Relaxed structures: P63/mmc Nb2AlC(0001) on P63mc GaN(0001)A

4 cells of Nb2AlC(0001) on 4 of GaN(0001)A, with [2-1-10] along [11-20]; the film is strained by +2.8% and +2.8% in the plane and −2.4% along its normal. The learned potential PET-MAD placed the film on the substrate, for up to three pairs of terminations. DFT then relaxed up to 6 Å on each side of the interface, with the rest of the substrate held and the rest of the film rigid, and the same atoms of each slab alone.

The interface (8 Al, 8 C, 36 Ga, 36 N and 16 Nb atoms), relaxed in r2SCAN+rVV10:
104
Lattice="6.3647 0 0 -3.1824 5.512 0 0 0 50.4" pbc="T T F"
N 1.593 0.886 7.596
N -0.026 3.689 7.597
N 3.21 3.69 7.596
Ga -1.589 4.594 8.14
Ga 0.217 1.96 8.203
Ga 2.969 1.961 8.202
Ga 1.592 4.343 8.203
N -0.011 1.831 10.136
N 3.195 1.831 10.135
N 1.592 4.606 10.135
N -1.59 4.594 10.159
Ga 1.593 0.893 10.771
Ga 4.774 0.918 10.769
Ga -0.022 3.688 10.77
Ga 3.207 3.688 10.77
N 1.591 0.919 12.719
N 4.774 0.919 12.719
N 0 3.675 12.719
N 3.182 3.675 12.719
Ga 0 1.837 13.358
Ga 3.182 1.837 13.358
Ga -1.591 4.593 13.358
Ga 1.591 4.593 13.358
N 0 1.837 15.31
N 3.182 1.837 15.31
N -1.591 4.593 15.31
N 1.591 4.593 15.31
Ga 1.591 0.919 15.949
Ga 4.774 0.919 15.949
Ga 0 3.675 15.949
Ga 3.182 3.675 15.949
N 1.591 0.919 17.902
N 4.774 0.919 17.902
N 0 3.675 17.902
N 3.182 3.675 17.902
Ga 0 1.837 18.541
Ga 3.182 1.837 18.541
Ga -1.591 4.593 18.541
Ga 1.591 4.593 18.541
N 0 1.837 20.493
N 3.182 1.837 20.493
N -1.591 4.593 20.493
N 1.591 4.593 20.493
Ga 1.591 0.919 21.132
Ga 4.774 0.919 21.132
Ga 0 3.675 21.132
Ga 3.182 3.675 21.132
N 1.591 0.919 23.084
N 4.774 0.919 23.084
N 0 3.675 23.084
N 3.182 3.675 23.084
Ga 0 1.837 23.723
Ga 3.182 1.837 23.723
Ga -1.591 4.593 23.723
Ga 1.591 4.593 23.723
N 0 1.836 25.693
N 3.182 1.852 25.671
N -1.605 4.584 25.671
N 1.604 4.585 25.67
Ga 1.616 0.903 26.291
Ga 4.749 0.903 26.289
Ga -0.001 3.701 26.289
Ga 3.181 3.674 26.359
N 1.629 0.894 28.233
N 4.737 0.895 28.228
N -0.001 3.713 28.229
N 3.18 3.673 28.358
Ga 0 1.834 28.617
Ga 3.184 1.809 29.033
Ga -1.569 4.601 29.033
Ga 1.566 4.605 29.028
N -0.005 1.835 30.486
Nb 1.547 0.939 31.514
Nb 4.801 0.934 31.508
Nb -0.003 3.635 31.509
Nb 3.175 3.674 31.496
C 1.597 2.757 32.706
C 4.751 2.764 32.703
C -0.007 5.511 32.716
C 3.179 5.5 32.705
Nb -0.012 1.839 33.901
Nb 3.174 1.838 33.891
Nb -1.6 4.592 33.891
Nb 1.59 4.589 33.891
Al 1.586 0.917 36.107
Al 4.768 0.917 36.107
Al -0.006 3.673 36.107
Al 3.177 3.673 36.107
Nb -0.006 1.835 38.291
Nb 3.176 1.835 38.291
Nb -1.597 4.591 38.291
Nb 1.585 4.591 38.291
C 1.585 2.754 39.497
C 4.767 2.754 39.497
C -0.007 5.51 39.497
C 3.176 5.51 39.497
Nb 1.584 0.915 40.704
Nb 4.766 0.915 40.704
Nb -0.007 3.671 40.704
Nb 3.175 3.671 40.704
Al 0.002 1.833 42.87
Al 3.185 1.833 42.87
Al -1.589 4.589 42.87
Al 1.594 4.589 42.87

The strained slab of P63/mmc Nb2AlC(0001) alone (8 Al, 8 C and 16 Nb atoms), relaxed in r2SCAN+rVV10:
32
Lattice="6.3647 0 0 -3.1824 5.512 0 0 0 25.6" pbc="T T F"
Nb 1.582 0.912 7.115
Nb 4.764 0.912 7.115
Nb -0.009 3.668 7.115
Nb 3.173 3.668 7.115
C 1.58 2.75 8.233
C 4.762 2.75 8.233
C -0.011 5.506 8.233
C 3.171 5.506 8.233
Nb -0.014 1.833 9.465
Nb 3.168 1.833 9.465
Nb -1.605 4.589 9.465
Nb 1.577 4.589 9.465
Al 1.585 0.911 11.682
Al 4.767 0.911 11.682
Al -0.006 3.667 11.682
Al 3.176 3.667 11.682
Nb -0.007 1.829 13.866
Nb 3.175 1.829 13.866
Nb -1.598 4.585 13.866
Nb 1.584 4.585 13.866
C 1.584 2.748 15.072
C 4.766 2.748 15.072
C -0.007 5.504 15.072
C 3.175 5.504 15.072
Nb 1.583 0.908 16.279
Nb 4.766 0.908 16.279
Nb -0.008 3.664 16.279
Nb 3.175 3.664 16.279
Al 0.002 1.827 18.445
Al 3.184 1.827 18.445
Al -1.589 4.583 18.445
Al 1.593 4.583 18.445

The interface (8 Al, 8 C, 36 Ga, 36 N and 16 Nb atoms), relaxed in r2SCAN+rVV10:
104
Lattice="6.3647 0 0 -3.1824 5.512 0 0 0 50.4" pbc="T T F"
Ga 3.207 3.675 7.039
N 3.183 3.672 8.971
N 1.587 0.918 9.118
N 4.774 0.918 9.117
N -0.002 3.671 9.119
Ga -0.001 1.836 9.512
Ga 3.182 1.805 9.563
Ga -1.565 4.608 9.564
Ga 1.565 4.607 9.561
N 0.001 1.837 11.576
N 3.183 1.847 11.572
N -1.599 4.588 11.572
N 1.6 4.588 11.571
Ga 1.589 0.92 12.144
Ga 4.778 0.92 12.143
Ga 0.001 3.671 12.144
Ga 3.183 3.675 12.168
N 1.591 0.919 14.127
N 4.774 0.919 14.127
N 0 3.675 14.127
N 3.182 3.675 14.127
Ga 0 1.837 14.766
Ga 3.182 1.837 14.766
Ga -1.591 4.593 14.766
Ga 1.591 4.593 14.766
N 0 1.837 16.719
N 3.182 1.837 16.719
N -1.591 4.593 16.719
N 1.591 4.593 16.719
Ga 1.591 0.919 17.358
Ga 4.774 0.919 17.358
Ga 0 3.675 17.358
Ga 3.182 3.675 17.358
N 1.591 0.919 19.31
N 4.774 0.919 19.31
N 0 3.675 19.31
N 3.182 3.675 19.31
Ga 0 1.837 19.949
Ga 3.182 1.837 19.949
Ga -1.591 4.593 19.949
Ga 1.591 4.593 19.949
N 0 1.837 21.902
N 3.182 1.837 21.902
N -1.591 4.593 21.902
N 1.591 4.593 21.902
Ga 1.591 0.919 22.541
Ga 4.774 0.919 22.541
Ga 0 3.675 22.541
Ga 3.182 3.675 22.541
N 1.591 0.919 24.493
N 4.774 0.919 24.493
N 0 3.675 24.493
N 3.182 3.675 24.493
Ga 0 1.837 25.132
Ga 3.182 1.837 25.132
Ga -1.591 4.593 25.132
Ga 1.591 4.593 25.132
N -0.021 1.847 27.096
N 3.2 1.847 27.096
N -1.593 4.571 27.096
N 1.589 4.593 27.083
Ga 1.589 0.918 27.581
Ga 4.771 0.881 27.764
Ga 0.03 3.692 27.764
Ga 3.149 3.692 27.763
N 1.589 0.917 29.53
N 4.77 0.889 29.722
N 0.022 3.688 29.722
N 3.154 3.688 29.719
Ga 0.006 1.831 30.062
Ga 3.17 1.833 30.063
Ga -1.596 4.602 30.063
Nb 4.772 0.859 31.994
Nb 0.048 3.701 31.994
Nb 3.126 3.704 31.996
Nb 1.588 0.917 32.083
C 4.768 2.756 33.131
C 1.586 2.782 33.243
C 0.021 5.497 33.242
C 3.155 5.498 33.243
Nb -0.01 1.84 34.396
Nb 3.179 1.839 34.396
Nb -1.597 4.589 34.396
Nb 1.586 4.593 34.437
Al 1.589 0.917 36.623
Al 4.771 0.917 36.623
Al -0.003 3.673 36.623
Al 3.18 3.673 36.623
Nb -0.003 1.835 38.807
Nb 3.179 1.835 38.807
Nb -1.594 4.591 38.807
Nb 1.588 4.591 38.807
C 1.588 2.754 40.013
C 4.77 2.754 40.013
C -0.004 5.51 40.013
C 3.179 5.51 40.013
Nb 1.587 0.914 41.22
Nb 4.769 0.914 41.22
Nb -0.004 3.67 41.22
Nb 3.178 3.67 41.22
Al 0.006 1.833 43.386
Al 3.188 1.833 43.386
Al -1.586 4.589 43.386
Al 1.597 4.589 43.386

The interface (8 Al, 8 C, 36 Ga, 36 N and 16 Nb atoms), relaxed in r2SCAN+rVV10:
104
Lattice="6.3647 0 0 -3.1824 5.512 0 0 0 48" pbc="T T F"
N 1.593 0.886 6.518
N -0.026 3.689 6.52
N 3.21 3.69 6.518
Ga 0.217 1.96 7.125
Ga 2.969 1.961 7.124
Ga 1.592 4.343 7.125
Ga -1.589 4.594 7.063
N -0.011 1.831 9.058
N 3.195 1.831 9.058
N -1.59 4.594 9.082
N 1.592 4.606 9.058
Ga 1.593 0.893 9.693
Ga 4.774 0.918 9.691
Ga -0.022 3.688 9.692
Ga 3.207 3.688 9.693
N 1.591 0.919 11.641
N 4.774 0.919 11.641
N 0 3.675 11.641
N 3.182 3.675 11.641
Ga 0 1.837 12.28
Ga 3.182 1.837 12.28
Ga -1.591 4.593 12.28
Ga 1.591 4.593 12.28
N 0 1.837 14.233
N 3.182 1.837 14.233
N -1.591 4.593 14.233
N 1.591 4.593 14.233
Ga 1.591 0.919 14.872
Ga 4.774 0.919 14.872
Ga 0 3.675 14.872
Ga 3.182 3.675 14.872
N 1.591 0.919 16.824
N 4.774 0.919 16.824
N 0 3.675 16.824
N 3.182 3.675 16.824
Ga 0 1.837 17.463
Ga 3.182 1.837 17.463
Ga -1.591 4.593 17.463
Ga 1.591 4.593 17.463
N 0 1.837 19.416
N 3.182 1.837 19.416
N -1.591 4.593 19.416
N 1.591 4.593 19.416
Ga 1.591 0.919 20.055
Ga 4.774 0.919 20.055
Ga 0 3.675 20.055
Ga 3.182 3.675 20.055
N 1.591 0.919 22.007
N 4.774 0.919 22.007
N 0 3.675 22.007
N 3.182 3.675 22.007
Ga 0 1.837 22.646
Ga 3.182 1.837 22.646
Ga -1.591 4.593 22.646
Ga 1.591 4.593 22.646
N 0.014 1.841 24.603
N 3.205 1.866 24.595
N -1.537 4.624 24.595
N 1.621 4.6 24.596
Ga 1.622 0.948 25.239
Ga 4.778 0.924 25.223
Ga 0.038 3.678 25.235
Ga 3.239 3.712 25.222
N 4.758 0.914 27.179
N 1.638 0.995 27.199
N 0.081 3.651 27.197
N 3.315 3.764 27.152
Ga -0.018 1.805 27.787
Ga 1.677 4.577 27.846
Ga 3.22 1.946 27.882
Ga -1.444 4.673 27.911
N -0.283 1.55 29.851
Al 4.331 2.368 30.28
Al 2.749 5.142 30.279
Al 1.365 2.403 30.383
Al -0.591 5.073 30.361
Nb -0.407 1.449 32.497
Nb 2.762 1.412 32.548
Nb -2.05 4.175 32.535
Nb 1.151 4.21 32.536
C 1.144 0.522 33.73
C 4.379 0.535 33.73
C -0.431 3.263 33.724
C 2.738 3.266 33.731
Nb 1.161 2.36 34.947
Nb 4.35 2.356 34.946
Nb -0.43 5.112 34.932
Nb 2.755 5.116 34.945
Al -0.428 1.438 37.13
Al 2.754 1.438 37.13
Al -2.019 4.194 37.13
Al 1.163 4.194 37.13
Nb 1.167 2.361 39.326
Nb 4.349 2.361 39.326
Nb -0.425 5.117 39.326
Nb 2.758 5.117 39.326
C 1.166 0.522 40.506
C 4.349 0.522 40.506
C -0.425 3.278 40.506
C 2.758 3.278 40.506
Nb -0.425 1.44 41.658
Nb 2.757 1.44 41.658
Nb -2.016 4.196 41.658
Nb 1.166 4.196 41.658

The strained slab of P63/mmc Nb2AlC(0001) alone (8 Al, 8 C and 16 Nb atoms), relaxed in r2SCAN+rVV10:
32
Lattice="6.3647 0 0 -3.1824 5.512 0 0 0 25.6" pbc="T T F"
Al 1.587 2.742 7.156
Al 4.769 2.742 7.156
Al -0.005 5.498 7.156
Al 3.178 5.498 7.156
Nb -0.01 1.825 9.317
Nb 3.172 1.825 9.317
Nb -1.601 4.581 9.317
Nb 1.581 4.581 9.317
C 1.582 0.907 10.531
C 4.764 0.907 10.531
C -0.01 3.663 10.531
C 3.173 3.663 10.531
Nb 1.583 2.743 11.743
Nb 4.766 2.743 11.743
Nb -0.008 5.499 11.743
Nb 3.174 5.499 11.743
Al -0.011 1.824 13.92
Al 3.171 1.824 13.92
Al -1.602 4.58 13.92
Al 1.58 4.58 13.92
Nb 1.584 2.747 16.117
Nb 4.766 2.747 16.117
Nb -0.007 5.503 16.117
Nb 3.175 5.503 16.117
C 1.584 0.907 17.297
C 4.766 0.907 17.297
C -0.007 3.663 17.297
C 3.175 3.663 17.297
Nb -0.008 1.826 18.448
Nb 3.175 1.826 18.448
Nb -1.599 4.582 18.448
Nb 1.584 4.582 18.448
